Relaxed surfaces of N3Hf4Sn2 (R-3m)

Miller indices refer to the conventional cell with roughly a = 3.4 Å, c = 42.4 Å. A slab's termination, or an adsorbate's site, needn't be the most stable one. Unless it was free, the lattice is the bulk crystal's, which may come from another functional.

A (10-11) slab (16 Hf, 12 N and 8 Sn atoms), relaxed in r2SCAN:
36
Lattice="3.4639 0 0 -1.732 14.6162 0 0 0 27.5019" pbc="T T F"
Sn 1.732 11.237 7.526
N 0 6.783 8.497
Hf 0 8.846 8.601
Hf 0 13.356 8.808
Hf 1.732 6.344 9.527
N 1.732 14.597 9.496
N 1.732 8.5 9.668
Hf 1.732 1.19 10.387
Sn 0 3.641 10.645
Sn 0 11.249 10.701
Hf 1.732 13.567 11.547
N 1.732 6.682 11.624
Hf 1.732 8.887 11.713
N 1.732 0.2 12.357
Hf 0 6.267 12.691
N 0 8.481 12.768
Hf 0 1.453 13.186
Sn 1.732 11.428 13.739
Sn 1.732 3.804 13.763
Hf 0 13.779 14.316
N 0 6.75 14.734
Hf 0 8.964 14.811
N 0 0.416 15.145
Hf 1.732 6.344 15.789
N 1.732 8.55 15.878
Hf 1.732 1.665 15.955
Sn 0 3.983 16.801
Sn 0 11.591 16.857
Hf 1.732 14.042 17.115
N 1.732 6.732 17.834
N 1.732 0.635 18.006
Hf 1.732 8.888 17.975
Hf 0 1.876 18.694
Hf 0 6.385 18.901
N 0 8.449 19.004
Sn 1.732 3.995 19.976

A (10-17) slab (16 Hf, 12 N and 8 Sn atoms), relaxed in r2SCAN:
36
Lattice="3.4639 0 0 -1.732 16.1749 0 0 0 25.1903" pbc="T T F"
Hf 0 8.002 7.397
Sn 0 11.074 7.837
N 0 6.059 7.984
N 1.732 8.112 8.419
Sn 1.732 2.642 8.663
Hf 1.732 13.406 8.728
N 0 14.828 8.872
Hf 1.732 5.928 9.071
Hf 0 0.141 9.202
Hf 1.732 9.266 10.165
N 1.732 7.129 10.869
Sn 0 3.934 11.132
Hf 0 14.676 11.149
N 0 9.234 11.333
Sn 1.732 12.218 11.321
N 1.732 16.161 11.35
Hf 1.732 1.482 11.645
Hf 0 7.162 12.019
Hf 0 10.311 13.171
Hf 1.732 15.991 13.546
N 1.732 1.312 13.84
Sn 1.732 5.255 13.87
N 0 8.239 13.857
Hf 0 2.797 14.041
Sn 0 13.539 14.058
N 1.732 10.344 14.322
Hf 1.732 8.207 15.026
Hf 1.732 1.157 15.988
Hf 1.732 11.545 16.12
N 0 2.645 16.318
Hf 1.732 4.067 16.462
Sn 1.732 14.831 16.528
N 1.732 9.361 16.771
N 0 11.414 17.207
Sn 0 6.399 17.354
Hf 0 9.471 17.793

A (0001) slab (4 Hf, 3 N and 2 Sn atoms), relaxed in r2SCAN with the first 3 atoms held:
9
Lattice="3.4639 0 0 -1.732 2.9998 0 0 0 27.0624" pbc="T T F"
Sn 0 2 12.736
Hf 1.732 1 15.018
N 0 0 16.149
N 1.732 1 7.121
Hf 0 0 7.569
N 0 0 9.623
Hf 1.732 1 10.49
Hf 0 2 17.303
Sn 1.732 1 19.792

A (0 1 -1 14) slab (40 Hf, 30 N and 20 Sn atoms), relaxed in r2SCAN:
90
Lattice="3.4639 0 0 0 40.4283 0 0 0 25.82" pbc="T T F"
N 0 9.141 7.612
N 0 29.356 7.588
Sn 0 14.881 7.874
Sn 0 34.936 7.934
N 0 39.777 7.967
Hf 1.732 8.192 8.074
Hf 1.732 28.407 8.053
Hf 0 17.747 8.386
Hf 0 37.831 8.536
Hf 1.732 40.333 8.952
Sn 1.732 2.905 9.212
N 1.732 6.473 9.214
Hf 0 10.507 9.227
Hf 1.732 20.036 9.199
Sn 1.732 23.094 9.184
N 1.732 26.708 9.223
Hf 0 30.731 9.193
N 1.732 9.438 9.69
Sn 1.732 13 9.706
N 1.732 29.665 9.659
Sn 1.732 33.187 9.811
N 1.732 17.998 9.887
N 1.732 38.222 9.872
Hf 0 25.854 10.049
Hf 0 5.652 10.063
Hf 1.732 15.867 10.36
Hf 1.732 36.013 10.49
Sn 0 1.153 11.222
Hf 0 18.249 11.346
Sn 0 21.382 11.263
Hf 0 38.396 11.396
N 0 7.296 11.537
Hf 1.732 8.462 11.523
N 0 27.496 11.527
Hf 1.732 28.654 11.471
N 0 4.647 11.905
N 0 16.056 11.883
N 0 24.852 11.899
N 0 36.241 11.995
Sn 0 10.887 12.245
Sn 0 31.084 12.236
Hf 0 13.867 12.296
Hf 1.732 3.622 12.409
Hf 1.732 23.838 12.417
Hf 0 34.045 12.412
Hf 0 6.205 13.411
Hf 1.732 16.209 13.408
Hf 0 26.417 13.403
Hf 1.732 36.388 13.524
Sn 1.732 19.171 13.584
Sn 1.732 39.368 13.575
N 1.732 14.014 13.825
N 1.732 5.179 13.915
N 1.732 25.403 13.921
N 1.732 34.198 13.937
Hf 0 1.364 14.297
N 1.732 2.531 14.283
Hf 0 21.601 14.349
N 1.732 22.758 14.293
Hf 1.732 11.859 14.424
Hf 1.732 32.006 14.474
Sn 1.732 8.673 14.598
Sn 1.732 28.873 14.557
Hf 0 14.241 15.33
Hf 0 34.388 15.46
Hf 1.732 4.174 15.757
Hf 1.732 24.401 15.771
N 0 12.033 15.948
N 0 32.257 15.933
Sn 0 17.067 16.009
N 0 0.389 16.13
Sn 0 37.254 16.114
N 0 20.59 16.161
N 0 3.353 16.606
Sn 0 6.922 16.608
Hf 1.732 19.524 16.627
N 0 23.547 16.597
Sn 0 27.161 16.636
Hf 0 30.219 16.621
Hf 1.732 39.748 16.593
Hf 0 9.922 16.868
Hf 1.732 12.424 17.284
Hf 1.732 32.508 17.434
Hf 0 1.635 17.746
Hf 0 21.848 17.767
N 1.732 10.477 17.853
Sn 1.732 15.319 17.886
Sn 1.732 35.374 17.946
N 1.732 0.685 18.208
N 1.732 20.898 18.232

A (0001) slab (4 Hf, 3 N and 2 Sn atoms), relaxed in r2SCAN:
9
Lattice="3.4639 0 0 -1.732 2.9998 0 0 0 27.7927" pbc="T T F"
N 0 0 7.45
Hf 1.732 1 7.998
Sn 0 2 10.473
Hf 1.732 1 12.772
N 0 0 13.896
Hf 0 2 15.021
Sn 1.732 1 17.32
Hf 0 2 19.795
N 0 0 20.343

A (1 0 -1 10) slab (20 Hf, 15 N and 10 Sn atoms), relaxed in r2SCAN with the first 17 atoms held:
45
Lattice="3.4639 0 0 0 17.6811 0 0 0 27.5946" pbc="T T F"
N 1.732 3.579 11.586
Sn 0 0.553 12.448
Hf 1.732 12.789 12.544
Hf 0 3.762 12.672
N 0 14.288 12.729
Hf 0 7.133 12.785
Hf 1.732 15.787 12.914
Sn 0 10.342 13.01
N 1.732 7.316 13.872
N 0 5.275 14.06
Sn 1.732 2.249 14.922
Hf 0 14.486 15.018
Hf 1.732 5.458 15.147
N 1.732 15.985 15.203
Hf 1.732 8.83 15.259
Hf 0 17.483 15.388
Sn 1.732 12.039 15.484
Sn 0 15.176 7.517
Hf 0 3.523 7.897
N 0 11.213 7.918
Hf 1.732 9.821 7.966
Sn 0 7.295 8.056
Hf 1.732 12.711 8.208
N 1.732 4.023 8.798
N 0 1.902 8.992
Sn 1.732 16.654 9.82
Hf 1.732 2.008 10.098
Hf 0 11.239 10.236
Hf 1.732 5.466 10.285
N 1.732 12.757 10.359
Hf 0 14.269 10.533
Sn 1.732 8.682 10.604
N 0 5.638 11.38
N 0 9.061 16.454
N 1.732 6.973 16.552
Hf 1.732 16.114 17.413
Hf 1.732 1.362 17.601
Hf 0 7.157 17.594
Sn 0 3.949 17.725
N 0 17.637 17.65
Hf 0 10.731 17.755
Sn 0 13.753 18.086
N 1.732 10.416 18.833
N 0 7.961 19.503
Hf 1.732 8.872 20.05

A (0 1 -1 17) slab (24 Hf, 18 N and 12 Sn atoms), relaxed in r2SCAN with the first 20 atoms held:
54
Lattice="3.4639 0 0 1.732 22.3965 0 0 0 27.7234" pbc="T T F"
Hf 1.732 15.588 11.85
Hf 1.732 7.908 12.112
N 3.464 4.165 12.355
N 3.464 6.847 12.411
Hf 1.732 3.104 12.654
Hf 3.464 17.82 12.916
Sn 3.464 20.824 13.346
Sn 3.464 10.308 13.373
N 3.464 15.566 13.359
Hf 3.464 13.311 13.803
Hf 3.464 5.631 14.065
N 1.732 1.888 14.308
N 1.732 4.571 14.364
Hf 3.464 0.827 14.607
Hf 1.732 15.543 14.869
Sn 1.732 8.031 15.326
N 1.732 13.289 15.313
Sn 1.732 18.547 15.299
Hf 1.732 11.034 15.756
Hf 1.732 3.354 16.018
Sn 1.732 16.859 7.4
N 1.732 21.749 7.89
Hf 1.732 19.736 8.211
N 3.464 9.172 8.512
Hf 1.732 8.188 8.896
Hf 3.464 22.21 8.926
Sn 3.464 14.701 9.233
Sn 1.732 2.854 9.388
N 3.464 19.966 9.558
Hf 3.464 17.671 9.976
N 1.732 6.517 10.167
Hf 3.464 10.407 10.249
N 1.732 9.316 10.585
Hf 3.464 5.378 10.687
Hf 1.732 20 11.087
Sn 1.732 12.74 11.184
Sn 3.464 0.748 11.348
N 1.732 17.787 11.461
Hf 3.464 20.714 16.245
N 1.732 21.92 16.391
N 3.464 2.31 16.564
Hf 3.464 13.37 16.807
N 3.464 11.206 17.185
Sn 3.464 5.989 17.312
Hf 3.464 9.072 17.618
Sn 3.464 16.201 17.55
Hf 3.464 0.808 17.962
N 3.464 19.727 18.08
Hf 1.732 18.589 18.38
Hf 1.732 11.317 18.674
N 1.732 0.282 18.951
Sn 1.732 14.192 19.342
Hf 3.464 20.753 19.821
N 1.732 19.767 20.172

A (0 1 -1 17) slab (36 Hf, 27 N and 18 Sn atoms), relaxed in r2SCAN with the first 19 atoms held:
81
Lattice="3.4639 0 0 1.732 22.3965 0 0 0 33.5828" pbc="T T F"
Hf 1.732 15.543 14.869
Sn 1.732 8.031 15.326
N 1.732 13.289 15.313
Sn 1.732 18.547 15.299
Hf 1.732 11.034 15.756
Hf 1.732 3.354 16.018
N 3.464 2.294 16.317
N 1.732 22.007 16.261
Hf 3.464 20.946 16.56
Hf 3.464 13.266 16.822
Sn 3.464 5.754 17.279
N 3.464 11.012 17.266
Sn 3.464 16.27 17.252
Hf 3.464 8.757 17.709
Hf 3.464 1.078 17.971
N 3.464 19.73 18.214
N 1.732 0.017 18.27
Hf 1.732 18.669 18.513
Hf 1.732 10.99 18.775
Sn 1.732 16.749 7.498
N 1.732 21.613 7.9
Hf 1.732 19.616 8.267
N 3.464 9.178 8.515
Hf 1.732 8.175 8.852
Hf 3.464 22.076 8.937
Sn 3.464 14.64 9.293
Sn 1.732 2.694 9.419
N 3.464 19.886 9.623
N 1.732 6.325 9.773
Hf 3.464 17.611 10.06
Hf 3.464 10.346 10.275
Hf 3.464 5.421 10.538
N 1.732 9.225 10.6
Sn 1.732 12.672 11.201
Hf 1.732 19.927 11.17
Sn 3.464 0.756 11.303
N 1.732 17.73 11.545
Hf 1.732 15.525 11.863
N 3.464 6.898 12.174
N 3.464 4.244 12.279
Hf 1.732 8.058 12.298
Hf 1.732 3.145 12.611
Hf 3.464 17.718 13.039
Sn 3.464 10.331 13.394
N 3.464 15.487 13.402
Sn 3.464 20.798 13.412
Hf 3.464 13.27 13.787
Hf 3.464 5.636 13.926
N 1.732 1.917 14.284
N 1.732 4.603 14.342
Hf 3.464 0.847 14.596
Sn 1.732 3.521 19.143
Sn 1.732 14.078 19.103
N 1.732 8.797 19.204
Hf 1.732 6.562 19.576
Hf 3.464 21.183 19.924
N 1.732 20.102 20.218
N 1.732 17.465 20.339
Hf 3.464 16.311 20.422
Hf 3.464 8.759 20.739
N 3.464 6.54 21.073
Sn 3.464 11.641 21.123
Sn 3.464 1.148 21.215
Hf 3.464 4.306 21.428
Hf 1.732 13.859 22.03
Hf 1.732 18.984 21.952
N 3.464 15.119 22.212
Hf 1.732 6.591 22.585
N 3.464 18.04 22.664
N 1.732 4.435 22.896
Sn 3.464 21.653 23.149
Hf 1.732 2.334 23.377
Sn 1.732 9.402 23.391
Hf 3.464 16.381 23.828
N 1.732 12.928 23.882
Hf 3.464 11.785 24.183
Hf 3.464 4.552 24.397
N 1.732 15.865 24.822
Sn 3.464 7.389 25.124
Hf 1.732 13.93 25.644
N 3.464 12.944 25.983

A (0 1 -1 14) slab (20 Hf, 15 N and 10 Sn atoms), relaxed in r2SCAN with the first 18 atoms held:
45
Lattice="3.4639 0 0 0 20.2142 0 0 0 25.7183" pbc="T T F"
Hf 0 18.26 11.169
Sn 0 1.077 11.306
Hf 1.732 8.317 11.326
N 0 7.29 11.726
N 0 16.059 11.828
N 0 4.614 11.93
Hf 1.732 3.587 12.33
Sn 0 10.827 12.35
Hf 0 13.858 12.487
Hf 1.732 16.183 13.333
Hf 0 6.239 13.49
Sn 1.732 19.214 13.47
N 1.732 5.212 13.89
N 1.732 13.982 13.992
N 1.732 2.537 14.094
Hf 0 1.51 14.494
Sn 1.732 8.749 14.514
Hf 1.732 11.78 14.651
N 0 9.204 7.608
Sn 0 14.736 7.871
N 0 19.683 7.862
Hf 1.732 8.265 8.094
Hf 0 17.704 8.357
Hf 1.732 0.009 8.863
Sn 1.732 3.05 9.106
Hf 0 10.606 9.205
N 1.732 6.738 9.527
N 1.732 9.562 9.66
N 1.732 18.071 9.695
Sn 1.732 13.02 9.865
Hf 0 5.658 10.153
Hf 1.732 15.86 10.372
Hf 0 14.176 15.479
Hf 1.732 4.169 15.669
Sn 0 17.036 15.955
N 0 12.061 16.064
N 0 0.282 16.164
N 0 3.103 16.295
Hf 1.732 19.448 16.604
Sn 0 6.872 16.705
Hf 0 9.978 16.695
Hf 1.732 12.31 17.535
Hf 0 1.572 17.732
Sn 1.732 15.235 17.925
N 1.732 0.632 18.214

A (01-12) slab (32 Hf, 24 N and 16 Sn atoms), relaxed in r2SCAN:
72
Lattice="6.9278 0 0 0 14.7184 0 0 0 26.8881" pbc="T T F"
Sn 1.819 11.223 7.999
Sn 5.109 11.223 7.999
N 0 6.685 8.15
N 3.464 6.705 8.133
N 0 0.116 8.172
Hf 0 8.692 8.626
Hf 3.464 8.69 8.633
Hf 1.666 0.979 8.974
Hf 5.262 0.979 8.974
Hf 1.742 6.07 9.077
Hf 5.186 6.07 9.077
Hf 0 13.205 9.402
Hf 3.464 13.221 9.547
Sn 3.464 3.296 9.562
N 1.726 8.164 9.615
N 5.202 8.164 9.615
Sn 0 3.27 9.803
N 1.7 14.28 10.602
N 5.228 14.28 10.602
Sn 0 10.752 11.135
Sn 3.464 10.763 11.074
N 1.731 6.031 11.201
N 5.197 6.031 11.201
Hf 3.464 0.611 11.671
Hf 1.73 8.186 11.69
Hf 5.198 8.186 11.69
Hf 0 0.616 11.754
Hf 3.464 5.424 12.149
Hf 0 5.421 12.159
Hf 1.72 12.888 12.347
Hf 5.208 12.888 12.347
N 0 7.584 12.645
N 3.464 7.589 12.634
Sn 1.763 2.774 12.793
Sn 5.165 2.774 12.793
N 3.464 13.92 13.429
N 0 13.887 13.46
Sn 1.701 10.314 14.096
Sn 5.227 10.314 14.096
N 3.464 5.504 14.243
N 0 5.499 14.254
Hf 1.744 0.199 14.541
Hf 5.184 0.199 14.541
Hf 0 7.664 14.739
Hf 3.464 7.667 14.729
Hf 3.464 12.472 15.135
Hf 1.734 4.902 15.198
Hf 5.194 4.902 15.198
Hf 0 12.477 15.217
N 1.733 7.057 15.687
N 5.195 7.057 15.687
Sn 0 2.325 15.814
Sn 3.464 2.336 15.753
N 1.764 13.526 16.286
N 5.164 13.526 16.286
Sn 3.464 9.818 17.085
N 1.738 4.924 17.273
N 5.19 4.924 17.273
Sn 0 9.792 17.326
Hf 0 14.586 17.341
Hf 3.464 14.601 17.486
Hf 1.722 7.018 17.811
Hf 5.206 7.018 17.811
Hf 1.798 12.109 17.914
Hf 5.13 12.109 17.914
Hf 0 4.398 18.255
Hf 3.464 4.396 18.262
N 3.464 6.403 18.738
N 3.464 12.972 18.716
N 0 6.383 18.755
Sn 1.645 1.865 18.889
Sn 5.283 1.865 18.889

A (1 0 -1 13) slab (20 Hf, 15 N and 10 Sn atoms), relaxed in r2SCAN with the first 20 atoms held:
45
Lattice="3.4639 0 0 -1.732 19.535 0 0 0 28.2517" pbc="T T F"
Hf 1.732 1.101 11.795
Sn 0 17.425 11.978
N 0 4.779 12.535
Hf 1.732 12.036 12.763
N 0 13.546 12.757
Hf 1.732 15.056 12.75
N 1.732 2.778 12.979
Sn 0 9.668 13.535
Hf 0 6.456 13.719
Hf 0 3.098 14.034
Sn 1.732 19.421 14.218
N 1.732 6.776 14.774
Hf 0 14.033 15.002
N 1.732 15.543 14.996
Hf 0 17.052 14.99
N 0 4.775 15.218
Sn 1.732 11.664 15.774
Hf 1.732 8.453 15.958
Hf 1.732 5.094 16.273
Sn 1.732 1.882 16.457
Sn 0 13.793 7.524
N 0 9.898 8.376
Hf 1.732 11.434 8.476
Hf 1.732 8.536 8.598
Sn 0 6.049 9.043
Hf 0 2.221 9.369
Sn 1.732 15.719 9.556
N 1.732 2.886 10.159
N 1.732 11.737 10.602
Hf 0 13.278 10.584
N 0 0.818 10.713
Hf 0 10.209 10.674
Hf 1.732 4.513 11.44
Sn 1.732 7.713 11.359
Hf 1.732 18.884 16.991
N 0 8.778 17.117
Hf 1.732 15.966 17.179
N 0 17.513 17.23
N 1.732 6.424 17.789
Hf 0 10.731 18.182
Sn 0 13.732 18.153
Hf 0 7.282 18.568
N 1.732 10.445 19.242
N 0 7.973 20.544
Hf 1.732 8.966 20.633

A (1 0 -1 10) slab (20 Hf, 15 N and 10 Sn atoms), relaxed in r2SCAN:
45
Lattice="3.4639 0 0 0 17.6811 0 0 0 27.1829" pbc="T T F"
N 0 6.457 7.839
Sn 1.732 2.331 8.169
Hf 1.732 5.362 8.403
Hf 1.732 8.225 8.646
Hf 0 14.804 8.914
N 1.732 16.213 8.885
Sn 1.732 12.313 8.961
Hf 0 0.03 9.081
N 0 8.918 9.554
N 1.732 6.762 10.03
Sn 0 3.868 10.618
Hf 0 10.483 11.024
Hf 0 7.03 11.081
Hf 1.732 16.283 11.185
N 0 0.098 11.272
Hf 1.732 1.593 11.4
Sn 0 13.731 11.564
N 1.732 10.72 12.209
N 0 8.671 12.317
Sn 1.732 5.629 13.19
Hf 0 0.165 13.494
Hf 1.732 8.906 13.457
N 1.732 1.697 13.591
Hf 0 3.228 13.689
Hf 1.732 12.168 13.726
Sn 1.732 15.446 13.993
N 0 12.403 14.865
N 1.732 10.354 14.974
Sn 0 7.343 15.619
Hf 1.732 1.801 15.783
N 0 3.295 15.911
Hf 1.732 4.791 15.998
Hf 0 14.044 16.102
Hf 0 10.591 16.158
Sn 0 17.206 16.565
N 1.732 14.312 17.153
N 0 12.157 17.629
Hf 0 3.363 18.102
Sn 1.732 8.761 18.222
N 1.732 4.861 18.298
Hf 0 6.271 18.268
Hf 1.732 12.849 18.537
Hf 1.732 15.712 18.78
Sn 1.732 1.062 19.014
N 0 14.617 19.344

A (1 1 -2 18) slab (32 Hf, 24 N and 16 Sn atoms), relaxed in r2SCAN:
72
Lattice="5.9997 0 0 1.9999 17.9059 0 0 0 26.4498" pbc="T T F"
Hf 3.954 11.047 7.437
N 1.97 11.106 7.578
Sn 5.966 16.966 7.717
Hf 3.131 1.821 8.141
N 4.016 12.613 8.586
N 4.932 2.603 8.795
Sn 6.098 6.523 8.829
Hf 6.989 9.807 8.829
N 4.905 9.957 8.814
Sn 2.855 15.931 8.805
Hf 2.019 12.899 8.872
Hf 0.746 3.626 9.239
Hf 5.919 0.764 9.363
N 1.959 1.809 9.962
Sn 3.133 5.676 9.997
N 6.978 11.525 10.05
Sn 6.064 15.015 10.178
Hf 4.066 8.66 10.279
Hf 4.979 12.012 10.31
N 2.043 9.061 10.459
Hf 4.921 17.73 10.566
Hf 3.898 2.745 10.755
N 4.939 0.799 11.321
N 4.101 10.53 11.47
Hf 1.043 7.655 11.704
Hf 2.052 10.851 11.741
Sn 5.91 4.655 11.821
Sn 2.992 13.934 11.768
Hf 1.987 16.762 11.86
Hf 1.012 1.754 11.981
N 5.018 8.034 12.009
N 3.986 17.696 12.6
N 1.067 9.519 12.971
Sn 6.068 12.978 13.03
Hf 4.994 15.773 13.118
Hf 3.963 6.686 13.222
Hf 5.037 9.841 13.227
Hf 4.006 0.754 13.331
Sn 2.931 3.55 13.42
N 1.932 7.008 13.479
N 7.014 16.737 13.849
N 3.982 8.493 14.441
Hf 1.988 14.773 14.469
Sn 3.09 11.872 14.629
Hf 3.013 17.671 14.59
Sn 6.008 2.593 14.681
Hf 0.948 5.676 14.708
Hf 1.957 8.872 14.745
N 4.898 5.997 14.979
N 4.06 15.728 15.129
Hf 5.101 13.782 15.695
Hf 6.078 16.703 15.884
N 0.957 7.467 15.991
Hf 4.02 4.515 16.139
Hf 4.934 7.867 16.171
Sn 2.935 1.512 16.272
N 2.022 5.002 16.4
Sn 5.866 10.851 16.452
N 7.04 14.718 16.488
Hf 3.081 15.763 17.087
Hf 2.254 12.901 17.211
Sn 0.145 0.596 17.644
Hf 0.981 3.629 17.578
N 4.094 6.57 17.636
Hf 2.011 6.72 17.62
Sn 2.901 10.004 17.621
N 4.068 13.924 17.655
N 4.983 3.914 17.864
Hf 5.869 14.706 18.309
Sn 5.033 17.467 18.733
N 1.03 5.421 18.872
Hf 5.045 5.48 19.013
